Relaxed structures from a DFT study of these cases:
- an N vacancy with added 2 H near the interface of Si3N4 on Si(001)
- an N vacancy near the interface of Si3N4 on Si(001)

They can include metastable forms and reference structures, such as a clean host or a free molecule. Learned potentials proposed many of the starting structures, and made any amorphous part.

A periodic cell (H20N71Si163, charge +1), relaxed in r2SCAN:
254
Lattice="11.5491 0 0 0 11.5491 0 0.5542 0.4135 28.1478" pbc="T T T"
N 6.841 3.519 0.025
N 11.381 5.018 0.081
Si 6.551 8.943 0.054
N 6.542 10.632 0.117
H 0.091 5.98 0.267
N 4.025 3.926 0.465
N 4.149 0.213 0.573
Si 9.699 0.44 0.804
Si 9.912 4.543 0.986
Si 9.702 8.446 0.982
Si 2.467 3.457 1.15
Si 5.628 3.791 1.218
Si 2.543 11.513 1.246
Si 2.807 7.724 1.328
Si 5.639 11.411 1.414
Si 5.201 7.827 1.552
Si 9.96 2.356 2.22
Si 2.117 5.663 2.344
Si 9.756 6.376 2.381
Si 5.878 5.802 2.511
Si 9.617 10.193 2.486
Si 5.986 1.913 2.58
Si 2.159 9.633 2.582
Si 2.262 1.802 2.709
Si 5.713 9.675 2.931
Si 8.03 2.16 3.726
Si 0.178 6.056 3.7
Si 0.197 2.147 3.788
Si 7.864 6.046 3.777
Si 0.093 9.884 3.766
Si 3.96 5.771 3.888
Si 7.818 9.846 3.96
Si 4.142 1.931 4.059
Si 3.837 9.735 4.223
Si 0.184 4.11 5.107
Si 7.928 4.077 5.119
Si 0.166 7.928 5.139
Si 0.165 0.225 5.193
Si 7.893 0.271 5.227
Si 7.851 7.885 5.244
Si 4.047 3.929 5.303
Si 3.95 7.7 5.319
Si 4.006 0.123 5.496
Si 9.832 4.064 6.512
Si 9.812 0.186 6.598
Si 2.064 4.036 6.562
Si 6.022 4.037 6.562
Si 5.931 7.842 6.601
Si 2.022 7.851 6.611
Si 9.812 7.864 6.55
Si 2.013 0.207 6.687
Si 6.015 0.192 6.687
Si 9.82 2.159 7.912
Si 9.822 5.954 7.93
Si 9.816 9.777 7.944
Si 2.044 2.159 7.984
Si 5.984 2.155 7.981
Si 2.061 5.938 7.958
Si 5.975 5.938 7.961
Si 2.073 9.773 7.971
Si 5.98 9.762 7.974
Si 4.015 2.165 9.291
Si 7.922 2.164 9.312
Si 11.694 2.162 9.346
Si 11.718 5.942 9.334
Si 4.016 5.967 9.286
Si 7.902 5.959 9.305
Si 4.027 9.785 9.301
Si 7.9 9.752 9.332
Si 11.724 9.756 9.347
Si 4.029 0.196 10.589
Si 7.91 0.197 10.594
Si 11.728 0.188 10.621
Si 4.01 4.08 10.679
Si 7.897 4.082 10.709
Si 11.726 4.073 10.738
Si 7.904 7.833 10.726
Si 11.741 7.83 10.739
Si 4.03 7.861 10.695
Si 5.969 0.235 11.907
Si 2.116 0.221 11.95
Si 5.932 4.098 12.034
Si 9.814 11.689 11.963
Si 2.122 4.096 12.092
Si 9.812 4.091 12.09
Si 5.954 7.844 12.072
Si 9.821 7.807 12.112
Si 2.13 7.851 12.114
Si 6.026 9.877 13.25
Si 2.158 2.119 13.347
Si 5.906 2.136 13.3
Si 9.817 2.077 13.261
Si 2.095 9.876 13.324
Si 9.826 9.785 13.362
Si 5.914 5.94 13.532
Si 9.828 5.94 13.594
Si 2.161 5.952 13.591
Si 7.872 2.022 14.53
Si 4.095 10.017 14.522
Si 11.735 2.054 14.59
Si 7.894 9.76 14.682
Si 11.741 9.831 14.731
Si 4.049 2.215 14.769
Si 7.831 5.862 14.908
Si 11.792 5.961 14.989
Si 4.064 5.978 15.076
Si 4.138 8.258 15.97
Si 7.887 11.734 15.95
Si 4.071 0.266 16.053
Si 7.888 3.754 16.063
Si 11.76 3.821 16.101
Si 7.783 7.878 16.138
Si 11.659 11.782 16.053
Si 0.322 8.024 16.244
Si 4.064 3.89 16.5
H 9.608 9.788 17.186
Si 2.084 0.33 17.314
Si 9.816 3.148 17.256
Si 9.761 8.293 17.285
Si 9.707 0.692 17.354
Si 2.384 8.76 17.406
Si 6.04 11.706 17.376
Si 5.923 8.547 17.464
Si 6.19 3.233 17.628
Si 1.963 3.277 17.594
N 6.065 10.147 18.181
N 2.089 10.346 18.289
N 6.268 1.562 18.448
N 2.8 7.46 18.521
H 6.415 6.706 18.837
H 11.615 7.129 18.818
N 5.679 7.402 18.756
N 9.787 3.962 18.869
H 6.799 10.096 18.902
H 11.893 0.791 18.966
N 1.372 4.302 19.033
N 6.658 4.33 18.954
N 4.034 5.12 19.423
Si 4.198 6.858 19.401
Si 1.365 7.342 19.481
N 11.027 9.914 19.519
Si 9.709 11.087 19.508
Si 9.775 8.639 19.594
Si 8.216 4.038 19.69
Si 11.288 4.177 19.711
Si 1.172 10.164 19.783
N 8.57 9.893 20.026
Si 6.378 1.677 20.208
Si 5.37 4.3 20.182
Si 2.505 4.919 20.244
Si 11.73 0.946 20.44
N 1.601 8.729 20.497
N 7.789 2.606 20.647
N 11.876 2.666 20.647
H 1.336 2.785 20.567
N 5.076 2.705 20.698
N 10.13 0.56 20.813
N 1.728 6.334 20.763
H 3.949 10.304 20.866
N 9.285 7.696 20.986
H 6.071 8.669 21.016
N 1.409 11.443 21.005
H 9.516 1.324 21.087
N 8.407 5.022 21.099
N 10.982 4.987 21.233
N 4.13 7.173 21.181
N 5.953 0.537 21.485
Si 2.546 7.736 21.506
H 6.494 5.812 21.599
Si 8.283 9.133 21.592
N 5.773 5.103 21.663
Si 9.606 6.118 21.695
N 3.062 4.365 21.803
N 6.558 9.168 21.761
N 3.939 10.397 21.884
Si 8.239 3.589 22.026
Si 4.859 1.774 22.15
Si 11.201 3.492 22.096
Si 4.274 5.713 22.214
Si 5.662 10.548 22.296
Si 2.612 11.446 22.313
N 3.135 1.563 22.352
N 9.745 2.799 22.411
H 11.563 8.734 22.469
H 11.025 11.378 22.835
Si 2.516 3.101 22.86
N 11.285 7.935 23.029
N 2.378 8.082 23.097
N 0.816 3.019 23.197
N 8.939 9.499 23.205
N 9.3 6.367 23.425
N 7.946 3.785 23.737
N 8.203 0.921 23.846
N 5.415 2.01 23.806
Si 9.804 8.058 23.831
N 10.881 11.461 23.839
Si 9.067 2.396 23.934
N 4.208 5.935 23.915
Si 1.084 7.412 23.924
N 2.103 10.821 23.879
N 6.028 10.802 23.998
N 1.347 5.768 24.077
H 4.433 7.901 24.23
Si 9.204 11.046 24.171
Si 2.655 9.214 24.341
Si 6.566 0.858 24.441
N 3.071 3.521 24.388
Si 8.377 5.303 24.5
H 0.596 5.268 24.552
N 4.291 8.795 24.69
Si 11.976 2.725 24.84
Si 2.815 5.201 24.753
Si 0.78 11.51 24.816
N 7.036 6.291 24.884
Si 5.488 5.627 25.021
N 10.269 2.495 25.069
Si 4.46 2.778 25.078
N 1.382 8.401 25.326
Si 5.544 9.746 25.292
N 1.277 1.469 25.538
N 10.082 8.38 25.55
N 5.229 4.125 25.789
N 8.783 10.814 25.843
N 11.94 4.073 25.889
N 9.105 4.859 26.021
N 6.562 0.995 26.18
N 11.878 10.685 26.182
N 3.911 1.713 26.314
Si 10.302 3.704 26.26
N 6.968 8.824 26.28
Si 11.65 9.007 26.282
Si 6.759 7.064 26.45
Si 8.803 9.206 26.356
N 2.801 5.332 26.487
N 4.731 10.562 26.518
N 5.183 6.505 26.565
Si 5.025 0.614 27.003
Si 2.294 1.701 26.951
H 4.04 10.014 27.015
Si 7.991 11.923 27.026
Si 4.431 5.051 27.075
Si 1.404 4.563 27.16
H 10.277 3.232 27.639
Si 8.572 5.067 27.693
N 7.786 6.569 27.686
N 9.039 1.309 27.881
N 2.046 3.172 27.935
Si 11.993 11.048 27.858
H 2.985 8.327 28.044
N 11.598 9.208 28.048
N 2.029 11.87 28.004
H 7.731 2.964 28.118
H 8.37 7.3 28.084
N 8.832 8.991 28.065

A periodic cell (H20N71Si163, charge +1), relaxed in r2SCAN:
254
Lattice="11.5491 0 0 0 11.5491 0 0.5542 0.4135 28.1478" pbc="T T T"
N 6.836 3.516 0.022
N 11.378 5.018 0.079
Si 6.549 8.939 0.062
N 6.54 10.627 0.122
H 0.087 5.98 0.263
N 4.019 3.921 0.461
N 4.143 0.207 0.57
Si 9.697 0.441 0.804
Si 9.909 4.544 0.985
Si 9.702 8.442 0.987
Si 2.462 3.456 1.15
Si 5.622 3.789 1.216
Si 2.537 11.509 1.245
Si 2.805 7.722 1.33
Si 5.633 11.409 1.415
Si 5.198 7.825 1.558
Si 9.96 2.358 2.219
Si 2.117 5.662 2.344
Si 9.759 6.375 2.383
Si 5.877 5.799 2.51
Si 9.62 10.193 2.486
Si 5.983 1.912 2.579
Si 2.158 9.632 2.584
Si 2.261 1.8 2.707
Si 5.711 9.675 2.934
Si 8.03 2.161 3.724
Si 0.181 6.056 3.702
Si 0.197 2.148 3.788
Si 7.865 6.046 3.775
Si 0.094 9.885 3.768
Si 3.96 5.771 3.889
Si 7.819 9.848 3.959
Si 4.141 1.931 4.057
Si 3.837 9.736 4.226
Si 0.188 4.111 5.108
Si 7.931 4.078 5.118
Si 0.17 7.929 5.14
Si 0.168 0.227 5.193
Si 7.896 0.273 5.226
Si 7.854 7.885 5.242
Si 4.05 3.929 5.303
Si 3.953 7.701 5.32
Si 4.008 0.125 5.496
Si 9.835 4.065 6.511
Si 9.815 7.866 6.549
Si 9.816 0.189 6.597
Si 2.068 4.038 6.563
Si 6.025 4.039 6.561
Si 5.935 7.844 6.6
Si 2.026 7.853 6.612
Si 2.017 0.21 6.688
Si 6.019 0.195 6.685
Si 9.827 2.161 7.911
Si 9.829 5.956 7.928
Si 9.822 9.779 7.942
Si 2.051 2.162 7.985
Si 5.99 2.158 7.98
Si 2.067 5.94 7.959
Si 5.981 5.941 7.96
Si 2.08 9.776 7.971
Si 5.986 9.765 7.971
Si 4.022 2.169 9.292
Si 7.929 2.167 9.311
Si 11.7 2.165 9.347
Si 11.725 5.945 9.334
Si 4.024 5.971 9.287
Si 7.91 5.962 9.303
Si 4.034 9.789 9.299
Si 7.906 9.756 9.329
Si 11.731 9.76 9.346
Si 4.039 0.2 10.589
Si 7.918 0.2 10.591
Si 11.737 0.19 10.62
Si 4.02 4.083 10.679
Si 7.908 4.086 10.708
Si 11.735 4.076 10.739
Si 7.914 7.838 10.722
Si 11.75 7.834 10.738
Si 4.04 7.867 10.695
Si 2.127 0.226 11.949
Si 5.98 0.24 11.906
Si 5.945 4.101 12.033
Si 9.822 11.692 11.961
Si 2.131 4.1 12.092
Si 9.822 4.096 12.091
Si 5.967 7.849 12.07
Si 9.831 7.813 12.109
Si 2.14 7.856 12.111
Si 6.043 9.882 13.249
Si 2.17 2.123 13.346
Si 5.922 2.139 13.299
Si 9.827 2.08 13.259
Si 2.107 9.881 13.323
Si 9.839 9.79 13.362
Si 5.928 5.945 13.529
Si 9.838 5.949 13.592
Si 2.173 5.959 13.588
Si 7.886 2.024 14.533
Si 4.111 10.02 14.517
Si 11.746 2.061 14.585
Si 7.909 9.766 14.686
Si 11.754 9.844 14.732
Si 4.065 2.222 14.764
Si 7.843 5.864 14.907
Si 11.804 5.972 14.985
Si 4.079 5.98 15.072
Si 4.098 0.269 16.042
Si 4.161 8.26 15.965
Si 7.915 11.739 15.959
Si 11.684 0.245 16.057
Si 7.902 3.758 16.063
Si 11.765 3.832 16.087
Si 7.792 7.879 16.137
Si 0.333 8.037 16.245
Si 4.08 3.895 16.497
H 9.614 9.797 17.191
Si 2.12 0.374 17.304
Si 9.83 3.184 17.27
Si 9.768 8.301 17.282
Si 9.736 0.72 17.363
Si 2.41 8.758 17.404
Si 6.062 11.707 17.374
Si 5.935 8.545 17.472
Si 6.205 3.24 17.627
Si 1.968 3.326 17.581
N 6.078 10.148 18.184
N 2.131 10.375 18.298
N 6.283 1.564 18.444
N 2.815 7.46 18.519
H 6.423 6.702 18.84
H 11.623 7.121 18.802
N 5.686 7.397 18.76
N 9.801 4.006 18.863
H 6.808 10.101 18.909
H 0.542 0.807 18.99
N 1.382 4.349 18.978
N 6.673 4.332 18.953
N 4.042 5.108 19.424
Si 4.206 6.843 19.404
Si 1.375 7.308 19.466
N 11.039 9.909 19.5
Si 9.746 11.104 19.513
Si 9.769 8.64 19.591
Si 8.24 4.05 19.687
Si 11.328 4.153 19.738
Si 1.168 10.115 19.712
N 8.6 9.92 20.045
Si 6.407 1.68 20.202
Si 5.385 4.299 20.179
Si 2.499 4.874 20.234
Si 11.774 1.122 20.404
N 1.6 8.716 20.485
N 7.814 2.605 20.636
N 11.851 2.752 20.64
N 5.1 2.701 20.695
N 10.216 0.567 20.808
N 1.743 6.314 20.755
H 3.951 10.286 20.888
N 9.292 7.704 20.989
H 6.086 8.657 21.026
H 9.59 1.331 21.07
N 8.4 5.026 21.105
N 10.977 5.017 21.248
N 4.136 7.169 21.184
N 1.294 11.36 21.161
N 5.977 0.536 21.484
Si 2.545 7.713 21.5
H 6.504 5.8 21.613
Si 8.303 9.136 21.599
N 5.775 5.098 21.664
Si 9.616 6.11 21.694
H 0.6 10.863 21.736
N 3.072 4.352 21.794
N 6.578 9.164 21.762
N 3.97 10.39 21.905
Si 8.247 3.588 22.027
Si 4.888 1.78 22.143
Si 11.2 3.474 22.056
Si 4.272 5.695 22.207
N 3.157 1.55 22.328
Si 5.7 10.55 22.297
N 9.736 2.801 22.441
H 11.547 8.694 22.443
Si 2.705 11.451 22.407
Si 2.489 3.091 22.823
H 10.891 11.766 22.873
N 11.277 7.924 23.04
N 2.366 8.095 23.086
N 0.8 2.989 23.192
N 8.943 9.501 23.219
N 9.285 6.371 23.427
N 7.923 3.79 23.742
N 5.416 1.999 23.807
Si 9.794 8.048 23.839
N 8.205 0.921 23.86
N 4.201 5.927 23.909
Si 1.084 7.402 23.919
N 2.124 10.821 23.917
N 10.876 11.49 23.853
Si 9.052 2.413 23.951
N 6.038 10.796 24.003
N 1.352 5.76 24.059
H 4.445 7.896 24.217
Si 9.2 11.045 24.191
Si 6.569 0.854 24.449
N 3.064 3.501 24.359
Si 2.66 9.191 24.359
H 0.59 5.256 24.51
Si 8.366 5.306 24.499
Si 2.812 5.178 24.739
N 4.297 8.783 24.691
Si 11.962 2.728 24.837
Si 0.777 11.524 24.83
N 7.026 6.294 24.889
Si 5.479 5.625 25.018
N 10.256 2.498 25.086
Si 4.449 2.772 25.067
N 1.382 8.386 25.329
Si 5.549 9.738 25.296
N 1.267 1.475 25.547
N 10.079 8.372 25.556
N 5.217 4.12 25.78
N 11.935 4.079 25.883
N 8.781 10.805 25.857
N 9.098 4.867 26.023
N 6.559 0.99 26.186
N 11.867 10.674 26.174
N 3.904 1.709 26.31
Si 10.299 3.715 26.262
N 6.964 8.819 26.286
Si 11.647 8.995 26.283
Si 8.799 9.196 26.366
N 2.796 5.317 26.474
Si 6.747 7.059 26.454
N 4.724 10.558 26.512
N 5.171 6.498 26.566
Si 5.018 0.612 27.001
Si 2.29 1.703 26.955
H 4.044 10.007 27.02
Si 7.987 11.92 27.035
Si 4.423 5.042 27.069
Si 1.399 4.562 27.154
H 10.28 3.246 27.644
Si 8.565 5.068 27.694
N 7.772 6.566 27.695
N 9.033 1.31 27.887
N 2.038 3.171 27.937
Si 11.985 11.045 27.852
H 2.984 8.328 28.046
N 11.595 9.206 28.046
N 2.023 11.866 28.001
H 7.728 2.962 28.117
H 8.356 7.296 28.093
N 8.829 8.983 28.073

A periodic cell (H20N71Si163, charge +1), relaxed in r2SCAN:
254
Lattice="11.5491 0 0 0 11.5491 0 0.5542 0.4135 28.1478" pbc="T T T"
N 6.834 3.519 0.027
N 11.375 5.017 0.087
Si 6.544 8.942 0.057
N 6.537 10.629 0.124
H 0.082 5.981 0.265
N 4.017 3.921 0.47
N 4.142 0.211 0.577
Si 9.696 0.44 0.8
Si 9.906 4.546 0.992
Si 9.698 8.445 0.983
Si 2.459 3.451 1.154
Si 5.621 3.789 1.22
Si 2.538 11.509 1.25
Si 2.804 7.72 1.33
Si 5.633 11.41 1.417
Si 5.197 7.826 1.556
Si 9.958 2.356 2.218
Si 2.114 5.66 2.344
Si 9.757 6.379 2.385
Si 5.875 5.801 2.51
Si 9.618 10.194 2.484
Si 5.984 1.912 2.58
Si 2.158 9.629 2.585
Si 2.26 1.798 2.712
Si 5.711 9.675 2.934
Si 8.03 2.159 3.723
Si 0.179 6.057 3.7
Si 0.196 2.147 3.787
Si 7.863 6.046 3.775
Si 0.093 9.884 3.765
Si 3.958 5.77 3.888
Si 7.818 9.846 3.957
Si 4.142 1.93 4.059
Si 3.837 9.734 4.225
Si 0.187 4.111 5.104
Si 7.931 4.077 5.115
Si 0.171 7.928 5.137
Si 0.168 0.226 5.189
Si 7.896 0.271 5.223
Si 7.854 7.885 5.241
Si 4.05 3.929 5.301
Si 3.953 7.699 5.318
Si 4.009 0.123 5.495
Si 9.836 4.064 6.507
Si 9.817 7.864 6.544
Si 9.817 0.187 6.592
Si 2.068 4.037 6.56
Si 6.026 4.038 6.557
Si 5.935 7.843 6.597
Si 2.026 7.852 6.609
Si 2.017 0.208 6.684
Si 6.02 0.193 6.682
Si 9.829 2.16 7.905
Si 9.831 5.954 7.922
Si 9.825 9.777 7.934
Si 2.051 2.161 7.98
Si 5.992 2.156 7.975
Si 2.068 5.939 7.955
Si 5.982 5.94 7.955
Si 2.081 9.774 7.967
Si 5.988 9.763 7.967
Si 4.024 2.167 9.285
Si 7.932 2.166 9.303
Si 11.701 2.163 9.341
Si 11.726 5.944 9.329
Si 4.025 5.969 9.281
Si 7.912 5.96 9.295
Si 0.183 9.758 9.34
Si 4.036 9.788 9.294
Si 7.912 9.753 9.319
Si 4.041 0.198 10.582
Si 7.926 0.197 10.579
Si 11.739 0.188 10.614
Si 4.023 4.081 10.672
Si 7.911 4.084 10.699
Si 11.737 4.075 10.732
Si 7.92 7.836 10.712
Si 11.751 7.833 10.732
Si 4.044 7.865 10.688
Si 2.129 0.223 11.942
Si 5.988 0.231 11.89
Si 5.949 4.098 12.022
Si 9.826 11.69 11.955
Si 2.134 4.099 12.083
Si 9.824 4.096 12.083
Si 5.974 7.849 12.058
Si 9.832 7.812 12.103
Si 2.143 7.858 12.102
Si 9.828 2.08 13.249
Si 6.051 9.879 13.24
Si 2.171 2.122 13.337
Si 5.939 2.129 13.277
Si 2.11 9.88 13.318
Si 9.836 9.788 13.355
Si 5.941 5.945 13.513
Si 9.84 5.947 13.585
Si 2.177 5.96 13.576
Si 7.891 2.021 14.529
Si 4.119 10.012 14.504
Si 11.745 2.061 14.578
Si 4.083 2.2 14.734
Si 7.911 9.767 14.685
Si 11.752 9.839 14.721
Si 7.848 5.867 14.904
Si 4.092 5.995 15.044
Si 11.809 5.982 14.973
Si 11.656 0.24 16.043
Si 4.101 0.258 16.033
Si 4.161 8.263 15.964
Si 7.915 11.741 15.959
Si 7.922 3.757 16.056
Si 11.772 3.842 16.08
Si 7.797 7.881 16.136
Si 0.33 8.039 16.239
Si 4.149 3.901 16.428
H 9.614 9.793 17.185
Si 2.101 0.303 17.266
Si 9.841 3.162 17.268
Si 9.77 8.299 17.289
Si 9.73 0.704 17.382
Si 2.07 3.197 17.393
Si 2.401 8.766 17.393
Si 6.062 11.711 17.375
Si 5.94 8.551 17.467
Si 6.228 3.233 17.628
N 6.086 10.153 18.178
N 2.102 10.35 18.279
N 6.28 1.567 18.448
N 2.823 7.451 18.496
H 11.651 7.065 18.743
N 5.691 7.414 18.765
N 9.774 3.999 18.861
H 6.445 6.742 18.88
H 6.818 10.104 18.902
H 0.384 0.856 18.973
N 6.667 4.333 18.953
N 1.488 4.04 19.082
N 4.059 5.116 19.419
Si 4.212 6.855 19.4
Si 1.377 7.335 19.435
H 1.55 3.122 19.549
N 11.04 9.901 19.503
Si 9.749 11.094 19.548
Si 9.775 8.644 19.599
Si 8.215 4.046 19.705
Si 11.226 4.094 19.805
Si 1.176 10.17 19.784
N 8.584 9.906 20.035
Si 6.385 1.678 20.217
Si 5.39 4.299 20.189
Si 2.566 4.895 20.276
Si 11.78 1.033 20.457
N 1.595 8.706 20.467
N 7.789 2.611 20.654
N 5.078 2.706 20.7
N 11.764 2.698 20.679
N 1.723 6.293 20.696
N 10.197 0.521 20.863
H 3.951 10.293 20.867
N 9.277 7.698 20.988
H 6.082 8.687 20.996
N 1.43 11.447 20.986
H 9.592 1.289 21.15
N 8.393 5.023 21.116
N 4.114 7.159 21.18
N 10.961 4.999 21.27
N 5.951 0.537 21.489
Si 2.523 7.71 21.488
H 6.511 5.805 21.618
Si 8.287 9.138 21.598
N 5.776 5.109 21.669
Si 9.598 6.119 21.707
N 3.079 4.364 21.824
N 6.56 9.171 21.756
N 3.941 10.389 21.884
Si 8.228 3.588 22.05
Si 11.181 3.451 22.104
Si 4.855 1.774 22.155
Si 4.282 5.712 22.231
Si 5.66 10.546 22.297
Si 2.612 11.444 22.303
N 3.138 1.556 22.358
N 9.711 2.8 22.467
H 11.548 8.741 22.491
H 10.996 11.426 22.836
Si 2.488 3.084 22.854
N 11.268 7.929 23.03
N 2.357 8.067 23.078
N 0.797 3 23.219
N 8.93 9.502 23.215
N 9.28 6.374 23.435
N 5.41 2.006 23.812
N 7.907 3.795 23.763
Si 9.79 8.057 23.839
N 10.872 11.464 23.846
N 8.188 0.92 23.866
N 4.202 5.936 23.927
Si 1.069 7.399 23.92
N 2.095 10.814 23.869
Si 9.033 2.406 23.974
N 6.016 10.796 24.001
N 1.34 5.757 24.071
H 4.419 7.887 24.241
Si 9.198 11.05 24.182
Si 2.641 9.205 24.323
Si 6.552 0.851 24.45
N 3.062 3.513 24.381
H 0.586 5.248 24.53
Si 8.362 5.31 24.512
N 4.275 8.79 24.684
Si 2.805 5.188 24.754
Si 0.776 11.506 24.813
Si 11.952 2.713 24.857
N 7.023 6.299 24.9
Si 5.481 5.625 25.035
N 10.244 2.488 25.105
Si 4.447 2.775 25.078
N 1.373 8.392 25.316
Si 5.527 9.741 25.293
N 1.266 1.462 25.548
N 10.074 8.378 25.556
N 5.215 4.122 25.795
N 11.928 4.069 25.897
N 8.779 10.813 25.855
N 9.098 4.872 26.032
N 6.551 0.988 26.188
N 11.881 10.675 26.179
N 3.901 1.709 26.317
Si 10.291 3.712 26.275
N 6.957 8.825 26.29
Si 11.646 9 26.279
Si 8.796 9.204 26.363
N 2.79 5.326 26.488
Si 6.744 7.066 26.464
N 4.718 10.556 26.522
N 5.17 6.502 26.579
Si 5.013 0.61 27.006
Si 2.285 1.697 26.955
H 4.014 10.015 27.007
Si 7.983 11.921 27.032
Si 4.418 5.046 27.08
Si 1.394 4.559 27.164
H 10.266 3.25 27.659
Si 8.563 5.073 27.703
N 7.77 6.572 27.703
N 9.026 1.311 27.89
N 2.037 3.168 27.942
Si 11.988 11.043 27.853
H 2.98 8.325 28.047
N 11.593 9.204 28.046
N 2.023 11.866 28.01
H 7.727 2.965 28.12
H 8.358 7.302 28.095
N 8.825 8.988 28.071
